Relaxed structures from a DFT study of atomic Cl adsorbed on Ru(0001) precovered with 7.9 Cl per nm²

They can include metastable forms and reference structures, such as a clean host or a free molecule. Learned potentials proposed many of the starting structures, and made any amorphous part.

A slab (Cl9Ru64), relaxed in rev-vdW-DF2 with the first 32 atoms held:
73
Lattice="10.8425 0 0 -5.4212 9.3898 0 0 0 22.5" pbc="T T F"
Ru 0 1.565 6
Ru 2.711 1.565 6
Ru 5.421 1.565 6
Ru 8.132 1.565 6
Ru -1.355 3.912 6
Ru 1.355 3.912 6
Ru 4.066 3.912 6
Ru 6.777 3.912 6
Ru -2.711 6.26 6
Ru 0 6.26 6
Ru 2.711 6.26 6
Ru 5.421 6.26 6
Ru -4.066 8.607 6
Ru -1.355 8.607 6
Ru 1.355 8.607 6
Ru 4.066 8.607 6
Ru 1.355 0.783 8.138
Ru 4.066 0.783 8.138
Ru 6.777 0.783 8.138
Ru 9.487 0.783 8.138
Ru 0 3.13 8.138
Ru 2.711 3.13 8.138
Ru 5.421 3.13 8.138
Ru 8.132 3.13 8.138
Ru -1.355 5.477 8.138
Ru 1.355 5.477 8.138
Ru 4.066 5.477 8.138
Ru 6.777 5.477 8.138
Ru -2.711 7.825 8.138
Ru 0 7.825 8.138
Ru 2.711 7.825 8.138
Ru 5.421 7.825 8.138
Ru 0.011 1.569 10.268
Ru 2.712 1.555 10.256
Ru 5.413 1.568 10.268
Ru 8.134 1.563 10.257
Ru -1.343 3.918 10.269
Ru 1.344 3.904 10.288
Ru 4.083 3.903 10.284
Ru 6.77 3.918 10.268
Ru -2.706 6.272 10.256
Ru -0.002 6.261 10.257
Ru 2.712 6.274 10.288
Ru 5.43 6.264 10.256
Ru -4.051 8.598 10.257
Ru -1.363 8.598 10.255
Ru 1.357 8.594 10.269
Ru 4.068 8.596 10.268
Ru 1.346 0.796 12.298
Ru 4.074 0.794 12.3
Ru 6.804 0.799 12.3
Ru 9.465 0.795 12.306
Ru 2.714 3.135 12.306
Ru 8.131 3.098 12.3
Ru -1.347 5.467 12.3
Ru 1.363 5.473 12.313
Ru 4.063 5.472 12.307
Ru 6.771 5.465 12.3
Ru -2.707 7.823 12.347
Ru 0.013 7.822 12.3
Ru 5.405 7.826 12.298
Ru 5.44 3.119 12.439
Ru -0.014 3.118 12.456
Ru 2.714 7.843 12.456
Cl 8.134 1.563 14.28
Cl 2.714 4.693 14.264
Cl 0.852 1.701 14.409
Cl 4.572 1.696 14.408
Cl -0.808 4.577 14.408
Cl 6.237 4.581 14.408
Cl 1.052 7.802 14.408
Cl 4.374 7.802 14.409
Cl -2.706 7.819 14.64

A slab (Cl9Ru64), relaxed in rev-vdW-DF2 with the first 32 atoms held:
73
Lattice="10.8425 0 0 -5.4212 9.3898 0 0 0 22.5" pbc="T T F"
Ru 0 1.565 6
Ru 2.711 1.565 6
Ru 5.421 1.565 6
Ru 8.132 1.565 6
Ru -1.355 3.912 6
Ru 1.355 3.912 6
Ru 4.066 3.912 6
Ru 6.777 3.912 6
Ru -2.711 6.26 6
Ru 0 6.26 6
Ru 2.711 6.26 6
Ru 5.421 6.26 6
Ru -4.066 8.607 6
Ru -1.355 8.607 6
Ru 1.355 8.607 6
Ru 4.066 8.607 6
Ru 1.355 0.783 8.138
Ru 4.066 0.783 8.138
Ru 6.777 0.783 8.138
Ru 9.487 0.783 8.138
Ru 0 3.13 8.138
Ru 2.711 3.13 8.138
Ru 5.421 3.13 8.138
Ru 8.132 3.13 8.138
Ru -1.355 5.477 8.138
Ru 1.355 5.477 8.138
Ru 4.066 5.477 8.138
Ru 6.777 5.477 8.138
Ru -2.711 7.825 8.138
Ru 0 7.825 8.138
Ru 2.711 7.825 8.138
Ru 5.421 7.825 8.138
Ru 0.001 1.555 10.256
Ru 2.703 1.568 10.268
Ru 5.423 1.564 10.257
Ru 8.143 1.569 10.267
Ru -1.367 3.904 10.288
Ru 1.373 3.902 10.285
Ru 4.059 3.918 10.268
Ru 6.789 3.917 10.269
Ru -2.713 6.261 10.257
Ru 0.002 6.274 10.288
Ru 2.719 6.264 10.256
Ru 5.425 6.272 10.257
Ru -4.074 8.598 10.256
Ru -1.353 8.594 10.269
Ru 1.357 8.596 10.267
Ru 4.081 8.6 10.257
Ru 1.364 0.794 12.3
Ru 4.092 0.8 12.301
Ru 6.754 0.796 12.306
Ru 9.478 0.797 12.299
Ru 0.002 3.136 12.308
Ru 5.42 3.099 12.3
Ru -1.349 5.473 12.313
Ru 1.352 5.473 12.307
Ru 4.06 5.465 12.301
Ru 6.786 5.467 12.301
Ru -2.697 7.822 12.301
Ru 2.695 7.827 12.297
Ru 5.424 7.822 12.347
Ru 2.729 3.121 12.442
Ru 8.119 3.118 12.458
Ru 0.003 7.843 12.455
Cl 5.421 1.56 14.28
Cl 0.006 4.69 14.265
Cl 1.865 1.701 14.407
Cl 8.98 1.702 14.41
Cl 3.531 4.577 14.409
Cl 7.318 4.577 14.409
Cl -1.659 7.797 14.409
Cl 1.662 7.796 14.408
Cl 5.423 7.824 14.641

A slab (Cl9Ru64), relaxed in rev-vdW-DF2 with the first 32 atoms held:
73
Lattice="10.8425 0 0 -5.4212 9.3898 0 0 0 22.5" pbc="T T F"
Ru 0 1.565 6
Ru 2.711 1.565 6
Ru 5.421 1.565 6
Ru 8.132 1.565 6
Ru -1.355 3.912 6
Ru 1.355 3.912 6
Ru 4.066 3.912 6
Ru 6.777 3.912 6
Ru -2.711 6.26 6
Ru 0 6.26 6
Ru 2.711 6.26 6
Ru 5.421 6.26 6
Ru -4.066 8.607 6
Ru -1.355 8.607 6
Ru 1.355 8.607 6
Ru 4.066 8.607 6
Ru 1.355 0.783 8.138
Ru 4.066 0.783 8.138
Ru 6.777 0.783 8.138
Ru 9.487 0.783 8.138
Ru 0 3.13 8.138
Ru 2.711 3.13 8.138
Ru 5.421 3.13 8.138
Ru 8.132 3.13 8.138
Ru -1.355 5.477 8.138
Ru 1.355 5.477 8.138
Ru 4.066 5.477 8.138
Ru 6.777 5.477 8.138
Ru -2.711 7.825 8.138
Ru 0 7.825 8.138
Ru 2.711 7.825 8.138
Ru 5.421 7.825 8.138
Ru 0.011 1.568 10.267
Ru 2.712 1.556 10.256
Ru 5.413 1.568 10.268
Ru 8.134 1.564 10.257
Ru -1.342 3.917 10.27
Ru 1.344 3.904 10.287
Ru 4.083 3.903 10.285
Ru 6.77 3.918 10.268
Ru -2.706 6.272 10.256
Ru -0.003 6.261 10.258
Ru 2.713 6.274 10.288
Ru 5.43 6.264 10.256
Ru -4.051 8.598 10.257
Ru -1.364 8.598 10.256
Ru 1.357 8.594 10.269
Ru 4.068 8.596 10.268
Ru 1.346 0.796 12.297
Ru 4.074 0.794 12.301
Ru 6.803 0.8 12.301
Ru 9.465 0.796 12.306
Ru 2.713 3.135 12.307
Ru 8.13 3.098 12.3
Ru -1.347 5.467 12.302
Ru 1.363 5.473 12.313
Ru 4.064 5.473 12.308
Ru 6.772 5.465 12.3
Ru -2.707 7.823 12.348
Ru 0.013 7.823 12.301
Ru 5.405 7.827 12.298
Ru 5.441 3.12 12.44
Ru -0.013 3.118 12.456
Ru 2.715 7.843 12.457
Cl 8.134 1.565 14.281
Cl 2.715 4.689 14.265
Cl 0.85 1.697 14.409
Cl 4.572 1.696 14.409
Cl -0.803 4.579 14.409
Cl 6.234 4.583 14.408
Cl 1.053 7.799 14.408
Cl 4.373 7.8 14.409
Cl -2.708 7.823 14.641

A slab (Cl9Ru64), relaxed in rev-vdW-DF2 with the first 32 atoms held:
73
Lattice="10.8425 0 0 -5.4212 9.3898 0 0 0 22.5" pbc="T T F"
Ru 0 1.565 6
Ru 2.711 1.565 6
Ru 5.421 1.565 6
Ru 8.132 1.565 6
Ru -1.355 3.912 6
Ru 1.355 3.912 6
Ru 4.066 3.912 6
Ru 6.777 3.912 6
Ru -2.711 6.26 6
Ru 0 6.26 6
Ru 2.711 6.26 6
Ru 5.421 6.26 6
Ru -4.066 8.607 6
Ru -1.355 8.607 6
Ru 1.355 8.607 6
Ru 4.066 8.607 6
Ru 1.355 0.783 8.138
Ru 4.066 0.783 8.138
Ru 6.777 0.783 8.138
Ru 9.487 0.783 8.138
Ru 0 3.13 8.138
Ru 2.711 3.13 8.138
Ru 5.421 3.13 8.138
Ru 8.132 3.13 8.138
Ru -1.355 5.477 8.138
Ru 1.355 5.477 8.138
Ru 4.066 5.477 8.138
Ru 6.777 5.477 8.138
Ru -2.711 7.825 8.138
Ru 0 7.825 8.138
Ru 2.711 7.825 8.138
Ru 5.421 7.825 8.138
Ru 0.013 1.575 10.285
Ru 2.706 1.574 10.285
Ru 5.415 1.573 10.274
Ru 8.144 1.575 10.273
Ru -1.35 3.913 10.265
Ru 1.359 3.89 10.281
Ru 4.069 3.915 10.266
Ru 6.78 3.906 10.281
Ru -2.703 6.261 10.265
Ru 0.002 6.267 10.268
Ru 2.715 6.265 10.264
Ru 5.424 6.259 10.263
Ru -4.062 8.608 10.252
Ru -1.34 8.606 10.273
Ru 1.356 8.586 10.283
Ru 4.061 8.607 10.27
Ru 4.083 0.754 12.319
Ru 6.78 0.806 12.285
Ru 9.475 0.75 12.32
Ru 8.145 3.129 12.346
Ru -1.359 5.481 12.302
Ru 1.358 5.518 12.289
Ru 4.071 5.487 12.3
Ru -2.719 7.824 12.298
Ru 5.434 7.828 12.297
Ru 1.357 0.754 12.366
Ru 5.412 3.13 12.354
Ru -0.019 3.15 12.379
Ru 2.738 3.154 12.37
Ru 6.78 5.485 12.357
Ru -0.027 7.826 12.403
Ru 2.756 7.838 12.358
Cl -4.065 8.487 14.24
Cl 1.352 2.3 14.302
Cl 6.771 2.251 14.268
Cl -1.251 4.174 14.3
Cl 3.942 4.203 14.306
Cl 1.257 6.563 14.397
Cl 3.505 9.125 14.408
Cl -0.827 9.18 14.423
Cl 6.778 5.499 14.675

A slab (Cl9Ru64), relaxed in rev-vdW-DF2 with the first 32 atoms held:
73
Lattice="10.8425 0 0 -5.4212 9.3898 0 0 0 22.5" pbc="T T F"
Ru 0 1.565 6
Ru 2.711 1.565 6
Ru 5.421 1.565 6
Ru 8.132 1.565 6
Ru -1.355 3.912 6
Ru 1.355 3.912 6
Ru 4.066 3.912 6
Ru 6.777 3.912 6
Ru -2.711 6.26 6
Ru 0 6.26 6
Ru 2.711 6.26 6
Ru 5.421 6.26 6
Ru -4.066 8.607 6
Ru -1.355 8.607 6
Ru 1.355 8.607 6
Ru 4.066 8.607 6
Ru 1.355 0.783 8.138
Ru 4.066 0.783 8.138
Ru 6.777 0.783 8.138
Ru 9.487 0.783 8.138
Ru 0 3.13 8.138
Ru 2.711 3.13 8.138
Ru 5.421 3.13 8.138
Ru 8.132 3.13 8.138
Ru -1.355 5.477 8.138
Ru 1.355 5.477 8.138
Ru 4.066 5.477 8.138
Ru 6.777 5.477 8.138
Ru -2.711 7.825 8.138
Ru 0 7.825 8.138
Ru 2.711 7.825 8.138
Ru 5.421 7.825 8.138
Ru 0.011 1.569 10.267
Ru 2.712 1.556 10.257
Ru 5.414 1.568 10.268
Ru 8.135 1.563 10.257
Ru -1.343 3.917 10.269
Ru 1.344 3.903 10.288
Ru 4.083 3.902 10.284
Ru 6.77 3.918 10.268
Ru -2.706 6.272 10.256
Ru -0.002 6.261 10.257
Ru 2.712 6.274 10.288
Ru 5.43 6.264 10.257
Ru -4.05 8.598 10.258
Ru -1.363 8.598 10.256
Ru 1.356 8.595 10.268
Ru 4.067 8.596 10.268
Ru 1.346 0.796 12.297
Ru 4.074 0.794 12.3
Ru 6.804 0.798 12.301
Ru 9.466 0.796 12.307
Ru 2.714 3.135 12.308
Ru 8.131 3.099 12.301
Ru -1.347 5.466 12.3
Ru 1.363 5.473 12.314
Ru 4.064 5.472 12.307
Ru 6.771 5.465 12.3
Ru -2.707 7.823 12.347
Ru 0.014 7.822 12.3
Ru 5.405 7.826 12.298
Ru 5.44 3.119 12.438
Ru -0.013 3.119 12.457
Ru 2.716 7.842 12.455
Cl 8.13 1.565 14.282
Cl 2.714 4.694 14.267
Cl 0.849 1.702 14.408
Cl 4.568 1.699 14.408
Cl -0.807 4.578 14.408
Cl 6.236 4.582 14.408
Cl 1.056 7.801 14.407
Cl 4.374 7.804 14.408
Cl -2.712 7.823 14.639
